Relaxed surfaces of Cu3Ir2 (P4/nmm)

Miller indices refer to the conventional cell with roughly a = 2.7 Å, c = 17.6 Å. A slab's termination, or an adsorbate's site, needn't be the most stable one. Unless it was free, the lattice is the bulk crystal's, which may come from another functional.

A (001) slab (6 Cu and 4 Ir atoms), relaxed in RPBE with the first 5 atoms held:
10
Lattice="2.7352 0 0 0 2.7352 0 0 0 30.5263" pbc="T T F"
Cu 2.051 2.051 5.937
Cu 0.684 0.684 7.564
Cu 2.051 2.051 9.268
Cu 0.684 0.684 10.945
Cu 2.051 2.051 12.631
Ir 0.684 0.684 14.492
Ir 2.051 2.051 16.383
Ir 0.684 0.684 18.367
Ir 2.051 2.051 20.262
Cu 0.684 0.684 22.049

A (001) slab with O added as an adsorbate (30 Cu, 20 Ir and 1 O atoms), relaxed in RPBE with the first 25 atoms held:
51
Lattice="2.7352 5.4705 0 -5.4705 2.7352 0 0 0 30.5263" pbc="T T F"
Cu -4.787 3.419 5.979
Cu -2.051 3.419 5.979
Cu 0.684 3.419 5.979
Cu -2.051 6.154 5.979
Cu 0.684 6.154 5.979
Ir -3.419 2.051 7.767
Ir -0.684 2.051 7.767
Ir -3.419 4.787 7.767
Ir -0.684 4.787 7.767
Ir 2.051 4.787 7.767
Ir -4.787 3.419 9.662
Ir -2.051 3.419 9.662
Ir 0.684 3.419 9.662
Ir -2.051 6.154 9.662
Ir 0.684 6.154 9.662
Ir -3.419 2.051 11.644
Ir -0.684 2.051 11.644
Ir -3.419 4.787 11.644
Ir -0.684 4.787 11.644
Ir 2.051 4.787 11.644
Ir -4.787 3.419 13.536
Ir -2.051 3.419 13.536
Ir 0.684 3.419 13.536
Ir -2.051 6.154 13.536
Ir 0.684 6.154 13.536
Cu -3.423 2.049 15.4
Cu -0.684 2.051 15.397
Cu -3.415 4.789 15.4
Cu -0.686 4.79 15.4
Cu 2.053 4.783 15.4
Cu -4.788 3.423 17.087
Cu -2.051 3.416 17.087
Cu 0.68 3.418 17.087
Cu -2.051 6.154 17.103
Cu 0.687 6.155 17.087
Cu -3.402 2.054 18.766
Cu -0.684 2.051 18.78
Cu -3.436 4.784 18.766
Cu -0.681 4.77 18.766
Cu 2.049 4.804 18.766
Cu -2.051 6.154 20.369
Cu -4.759 3.431 20.497
Cu -2.08 3.407 20.497
Cu 0.672 3.447 20.497
Cu 0.696 6.126 20.497
Cu -0.684 2.051 22.085
Cu -3.417 2.058 22.16
Cu -3.421 4.78 22.16
Cu -0.677 4.785 22.16
Cu 2.045 4.788 22.16
O -2.051 6.154 22.808

A (001) slab with O added as an adsorbate (30 Cu, 20 Ir and 1 O atoms), relaxed in RPBE with the first 25 atoms held:
51
Lattice="2.7352 5.4705 0 -5.4705 2.7352 0 0 0 30.5263" pbc="T T F"
Cu -3.419 2.051 5.937
Cu -0.684 2.051 5.937
Cu -3.419 4.787 5.937
Cu -0.684 4.787 5.937
Cu 2.051 4.787 5.937
Cu -4.787 3.419 7.564
Cu -2.051 3.419 7.564
Cu 0.684 3.419 7.564
Cu -2.051 6.154 7.564
Cu 0.684 6.154 7.564
Cu -3.419 2.051 9.268
Cu -0.684 2.051 9.268
Cu -3.419 4.787 9.268
Cu -0.684 4.787 9.268
Cu 2.051 4.787 9.268
Cu -4.787 3.419 10.945
Cu -2.051 3.419 10.945
Cu 0.684 3.419 10.945
Cu -2.051 6.154 10.945
Cu 0.684 6.154 10.945
Cu -3.419 2.051 12.631
Cu -0.684 2.051 12.631
Cu -3.419 4.787 12.631
Cu -0.684 4.787 12.631
Cu 2.051 4.787 12.631
Ir -4.785 3.422 14.492
Ir -2.053 3.416 14.492
Ir 0.681 3.42 14.492
Ir -2.051 6.154 14.499
Ir 0.686 6.153 14.492
Ir -3.42 2.053 16.386
Ir -0.684 2.051 16.386
Ir -3.418 4.785 16.386
Ir -0.682 4.788 16.386
Ir 2.05 4.785 16.386
Ir -4.781 3.411 18.365
Ir -2.057 3.428 18.365
Ir 0.692 3.424 18.365
Ir 0.675 6.149 18.365
Ir -2.051 6.154 18.38
Ir -0.684 2.051 20.177
Ir -3.435 2.073 20.287
Ir -3.403 4.765 20.287
Ir -0.662 4.803 20.287
Ir 2.03 4.771 20.287
Cu -2.051 6.154 22.049
Cu -2.007 3.387 22.121
Cu 0.652 3.375 22.121
Cu -4.831 3.451 22.121
Cu 0.716 6.198 22.121
O -0.684 2.051 23.013

A (001) slab with CO added as an adsorbate (1 C, 30 Cu, 20 Ir and 1 O atoms), relaxed in RPBE with the first 25 atoms held:
52
Lattice="2.7352 5.4705 0 -5.4705 2.7352 0 0 0 30.5263" pbc="T T F"
Cu -3.419 2.051 5.937
Cu -0.684 2.051 5.937
Cu -3.419 4.787 5.937
Cu -0.684 4.787 5.937
Cu 2.051 4.787 5.937
Cu -4.787 3.419 7.564
Cu -2.051 3.419 7.564
Cu 0.684 3.419 7.564
Cu -2.051 6.154 7.564
Cu 0.684 6.154 7.564
Cu -3.419 2.051 9.268
Cu -0.684 2.051 9.268
Cu -3.419 4.787 9.268
Cu -0.684 4.787 9.268
Cu 2.051 4.787 9.268
Cu -4.787 3.419 10.945
Cu -2.051 3.419 10.945
Cu 0.684 3.419 10.945
Cu -2.051 6.154 10.945
Cu 0.684 6.154 10.945
Cu -3.419 2.051 12.631
Cu -0.684 2.051 12.631
Cu -3.419 4.787 12.631
Cu -0.684 4.787 12.631
Cu 2.051 4.787 12.631
Ir -4.787 3.419 14.492
Ir -2.051 3.419 14.492
Ir 0.684 3.419 14.492
Ir -2.052 6.154 14.492
Ir 0.684 6.154 14.492
Ir -3.418 2.051 16.381
Ir -0.685 2.052 16.381
Ir -3.418 4.788 16.381
Ir -0.684 4.787 16.389
Ir 2.051 4.785 16.381
Ir -4.787 3.419 18.369
Ir -2.053 3.421 18.369
Ir 0.682 3.417 18.369
Ir -2.049 6.156 18.369
Ir 0.686 6.152 18.369
Ir -0.674 2.037 20.262
Ir -3.429 2.065 20.262
Ir -3.433 4.776 20.262
Ir -0.684 4.787 20.259
Ir 2.066 4.797 20.262
Cu -2.028 3.414 22.036
Cu 0.689 3.442 22.036
Cu -2.056 6.131 22.036
Cu 0.661 6.159 22.036
Cu -4.787 3.419 22.214
C -4.788 3.423 24.056
O -4.789 3.426 25.21

A (001) slab with CO added as an adsorbate (1 C, 30 Cu, 20 Ir and 1 O atoms), relaxed in RPBE with the first 25 atoms held:
52
Lattice="2.7352 5.4705 0 -5.4705 2.7352 0 0 0 30.5263" pbc="T T F"
Cu -4.787 3.419 5.979
Cu -2.051 3.419 5.979
Cu 0.684 3.419 5.979
Cu -2.051 6.154 5.979
Cu 0.684 6.154 5.979
Ir -3.419 2.051 7.767
Ir -0.684 2.051 7.767
Ir -3.419 4.787 7.767
Ir -0.684 4.787 7.767
Ir 2.051 4.787 7.767
Ir -4.787 3.419 9.662
Ir -2.051 3.419 9.662
Ir 0.684 3.419 9.662
Ir -2.051 6.154 9.662
Ir 0.684 6.154 9.662
Ir -3.419 2.051 11.644
Ir -0.684 2.051 11.644
Ir -3.419 4.787 11.644
Ir -0.684 4.787 11.644
Ir 2.051 4.787 11.644
Ir -4.787 3.419 13.536
Ir -2.051 3.419 13.536
Ir 0.684 3.419 13.536
Ir -2.051 6.154 13.536
Ir 0.684 6.154 13.536
Cu -3.417 2.051 15.397
Cu -0.684 2.053 15.397
Cu -3.419 4.784 15.397
Cu -0.686 4.786 15.397
Cu 2.051 4.786 15.391
Cu -4.784 3.416 17.086
Cu -2.052 3.418 17.096
Cu 0.68 3.42 17.086
Cu -2.054 6.15 17.086
Cu 0.685 6.157 17.086
Cu 2.051 4.786 18.743
Cu -3.418 2.036 18.764
Cu -0.67 2.053 18.765
Cu -3.434 4.784 18.764
Cu -0.687 4.8 18.765
Cu -2.053 3.418 20.431
Cu -4.818 3.378 20.474
Cu 0.714 3.458 20.476
Cu 0.723 6.122 20.475
Cu -2.092 6.184 20.475
Cu -3.373 2.039 22.064
Cu -0.673 2.098 22.063
Cu -3.432 4.739 22.063
Cu -0.731 4.797 22.063
Cu 2.05 4.781 22.29
C 2.066 4.819 24.157
O 2.084 4.857 25.309
